Relaxed surfaces of Mg2Al2Se4S (P-3m1)

Miller indices refer to the conventional cell with roughly a = 3.9 Å, c = 16.8 Å. A slab's termination, or an adsorbate's site, needn't be the most stable one. Unless it was free, the lattice is the bulk crystal's, which may come from another functional.

A (0001) slab (2 Al, 2 Mg, 1 S and 4 Se atoms), relaxed in r2SCAN+rVV10:
9
Lattice="3.8304 0 0 -1.9152 3.3172 0 0 0 26.8673" pbc="T T F"
Se 1.915 1.106 7.16
Al 0 2.211 8.232
Se 0 2.211 10.514
Mg 1.915 1.106 11.952
S 0 0 13.434
Mg 0 2.211 14.915
Se 1.915 1.106 16.353
Al 1.915 1.106 18.635
Se 0 2.211 19.707
